Relaxed structures from a DFT study of HNMe2 adsorbed on bare monoclinic ZrO2(-111)

They can include metastable forms and reference structures, such as a clean host or a free molecule. Learned potentials proposed many of the starting structures, and made any amorphous part.

A slab (C2H7NO72Zr36), relaxed in r2SCAN+rVV10 with the first 36 atoms held:
118
Lattice="11.9703 0 0 -4.9808 11.1149 0 0 0 30" pbc="T T F"
O 8.003 3.232 5
O 2.352 6.937 5
O -3.298 10.642 5
O 10.682 0.442 5.446
O 5.032 4.147 5.446
O -0.619 7.852 5.446
O 4.436 0.532 5.537
O -1.214 4.237 5.537
O 5.106 7.942 5.537
O 8.232 0.659 5.926
Zr 9.528 2.347 5.899
O 2.582 4.364 5.926
Zr 3.877 6.052 5.899
O -3.069 8.069 5.926
Zr -1.773 9.757 5.899
O 1.8 2.027 6.142
O 8.12 5.732 6.142
O 2.47 9.437 6.142
Zr 3.832 2.599 6.155
Zr -1.819 6.304 6.155
Zr 4.501 10.009 6.155
Zr 6.307 0.128 6.431
Zr 0.589 0.353 6.428
Zr 0.657 3.833 6.431
Zr 6.909 4.058 6.428
Zr 6.976 7.538 6.431
Zr 1.258 7.763 6.428
O 5.876 2.143 6.948
O 0.226 5.848 6.948
O 6.546 9.553 6.948
O -0.562 2.257 7.149
O 5.758 5.962 7.149
O 0.108 9.667 7.149
O 8.593 3.098 7.498
O 2.943 6.803 7.498
O -2.708 10.508 7.498
O 3.771 2.964 8.139
O -1.874 6.659 8.14
O 4.451 10.373 8.136
O 6.691 0.214 8.51
O 1.049 3.92 8.513
O 7.365 7.626 8.51
O 0.244 0.305 8.74
O 6.562 4.013 8.736
O 0.909 7.71 8.739
Zr -0.103 5.768 9.049
Zr 6.213 9.478 9.049
Zr 5.528 2.078 9.063
O 4.246 0.468 9.196
O -1.399 4.178 9.197
O 4.916 7.888 9.184
Zr -0.272 2.296 9.289
Zr 6.04 5.997 9.287
Zr 0.392 9.703 9.283
Zr 8.62 3.61 9.514
Zr 2.967 7.318 9.512
Zr -2.683 11.019 9.518
O 9.748 1.722 9.611
O 4.094 5.436 9.621
O -1.564 9.13 9.606
Zr 8.45 0.128 9.746
Zr 2.822 3.821 9.784
Zr -2.85 7.536 9.756
O 1.778 1.894 10.085
O 8.094 5.598 10.075
O 2.446 9.309 10.059
O 7.308 1.98 10.28
O 1.649 5.678 10.302
O -4.007 9.386 10.299
O 4.553 2.925 10.672
O -1.09 6.639 10.675
O 5.232 10.341 10.674
O -0.244 2.821 11.313
O 6.079 6.561 11.301
O 0.414 10.209 11.306
O 3.243 7.376 11.646
O 8.92 3.649 11.654
O -2.401 11.05 11.656
O 8.111 0.056 11.849
O 2.483 3.763 11.906
O -3.191 7.464 11.863
Zr 7.677 2.07 12.349
Zr 1.436 1.844 12.38
Zr 7.745 5.548 12.358
Zr 2.019 5.795 12.372
Zr 2.097 9.264 12.37
Zr -3.622 9.478 12.377
O 6.535 3.879 12.535
O 0.215 0.175 12.647
Zr 4.505 3.3 12.748
Zr -1.152 7.007 12.655
O 0.878 7.591 12.66
Zr 5.176 10.72 12.651
O 5.759 1.533 12.865
Zr -1.188 3.557 12.907
O 0.1 5.253 12.913
Zr 5.112 7.275 12.89
O 6.436 8.953 12.933
Zr -0.524 10.964 12.899
O 9.546 1.666 13.273
O 3.86 5.46 13.295
O -1.755 9.075 13.279
O 3.299 1.713 13.387
O -2.361 5.46 13.37
O 3.974 9.174 13.361
O 0.334 2.663 13.814
O 6.595 6.302 13.815
O 1.004 10.086 13.809
H 5.443 4.638 14.923
H 7.176 3.129 15.03
N 5.147 3.664 15.034
H 3.171 4.211 15.499
H 6.066 1.839 15.551
C 6.27 2.909 15.6
C 3.974 3.609 15.922
H 3.63 2.578 15.994
H 6.459 3.194 16.64
H 4.212 3.982 16.924

A slab (C2H7NO72Zr36), relaxed in r2SCAN+rVV10 with the first 36 atoms held:
118
Lattice="11.9703 0 0 -4.9808 11.1149 0 0 0 30" pbc="T T F"
O 8.003 3.232 5
O 2.352 6.937 5
O -3.298 10.642 5
O 10.682 0.442 5.446
O 5.032 4.147 5.446
O -0.619 7.852 5.446
O 4.436 0.532 5.537
O -1.214 4.237 5.537
O 5.106 7.942 5.537
O 8.232 0.659 5.926
Zr 9.528 2.347 5.899
O 2.582 4.364 5.926
Zr 3.877 6.052 5.899
O -3.069 8.069 5.926
Zr -1.773 9.757 5.899
O 1.8 2.027 6.142
O 8.12 5.732 6.142
O 2.47 9.437 6.142
Zr 3.832 2.599 6.155
Zr -1.819 6.304 6.155
Zr 4.501 10.009 6.155
Zr 6.307 0.128 6.431
Zr 0.589 0.353 6.428
Zr 0.657 3.833 6.431
Zr 6.909 4.058 6.428
Zr 6.976 7.538 6.431
Zr 1.258 7.763 6.428
O 5.876 2.143 6.948
O 0.226 5.848 6.948
O 6.546 9.553 6.948
O -0.562 2.257 7.149
O 5.758 5.962 7.149
O 0.108 9.667 7.149
O 8.593 3.098 7.498
O 2.943 6.803 7.498
O -2.708 10.508 7.498
O 3.771 2.964 8.139
O -1.875 6.659 8.14
O 4.45 10.373 8.136
O 6.691 0.214 8.51
O 1.049 3.92 8.514
O 7.365 7.626 8.51
O 0.244 0.305 8.74
O 6.562 4.013 8.736
O 0.909 7.71 8.739
Zr -0.104 5.769 9.049
Zr 6.212 9.478 9.049
Zr 5.528 2.078 9.063
O 4.246 0.468 9.195
O -1.399 4.179 9.197
O 4.916 7.888 9.184
Zr -0.272 2.296 9.289
Zr 6.04 5.997 9.287
Zr 0.392 9.703 9.283
Zr 8.619 3.611 9.514
Zr 2.967 7.319 9.512
Zr -2.683 11.019 9.518
O 9.748 1.722 9.611
O 4.094 5.436 9.621
O -1.564 9.13 9.606
Zr 8.449 0.128 9.746
Zr 2.822 3.821 9.784
Zr -2.85 7.536 9.756
O 1.777 1.894 10.085
O 8.094 5.598 10.075
O 2.446 9.309 10.059
O 7.307 1.98 10.28
O 1.649 5.678 10.302
O -4.008 9.386 10.3
O 4.553 2.925 10.672
O -1.09 6.64 10.675
O 5.231 10.341 10.674
O -0.245 2.822 11.313
O 6.078 6.561 11.301
O 0.414 10.209 11.306
O 3.242 7.377 11.645
O 8.918 3.649 11.654
O -2.402 11.05 11.656
O 8.111 0.056 11.849
O 2.482 3.763 11.906
O -3.191 7.464 11.863
Zr 7.676 2.07 12.349
Zr 1.435 1.845 12.38
Zr 7.744 5.548 12.36
Zr 2.019 5.795 12.371
Zr 2.097 9.264 12.37
Zr -3.623 9.478 12.377
O 6.535 3.879 12.54
O 0.214 0.175 12.647
Zr 4.503 3.3 12.748
Zr -1.153 7.008 12.655
O 0.878 7.592 12.659
Zr 5.176 10.72 12.651
O 5.758 1.533 12.866
Zr -1.188 3.557 12.907
O 0.099 5.253 12.914
Zr 5.112 7.276 12.89
O 6.435 8.953 12.934
Zr -0.525 10.964 12.899
O 9.545 1.667 13.274
O 3.859 5.46 13.293
O -1.755 9.075 13.279
O 3.298 1.713 13.387
O -2.362 5.46 13.37
O 3.973 9.175 13.361
O 0.334 2.664 13.814
O 6.595 6.304 13.816
O 1.003 10.086 13.809
H 5.435 4.638 14.925
H 7.157 3.114 15.045
N 5.132 3.667 15.038
H 3.157 4.227 15.488
H 6.034 1.838 15.568
C 6.247 2.906 15.612
C 3.954 3.621 15.918
H 3.602 2.592 15.988
H 6.434 3.194 16.652
H 4.186 3.994 16.921
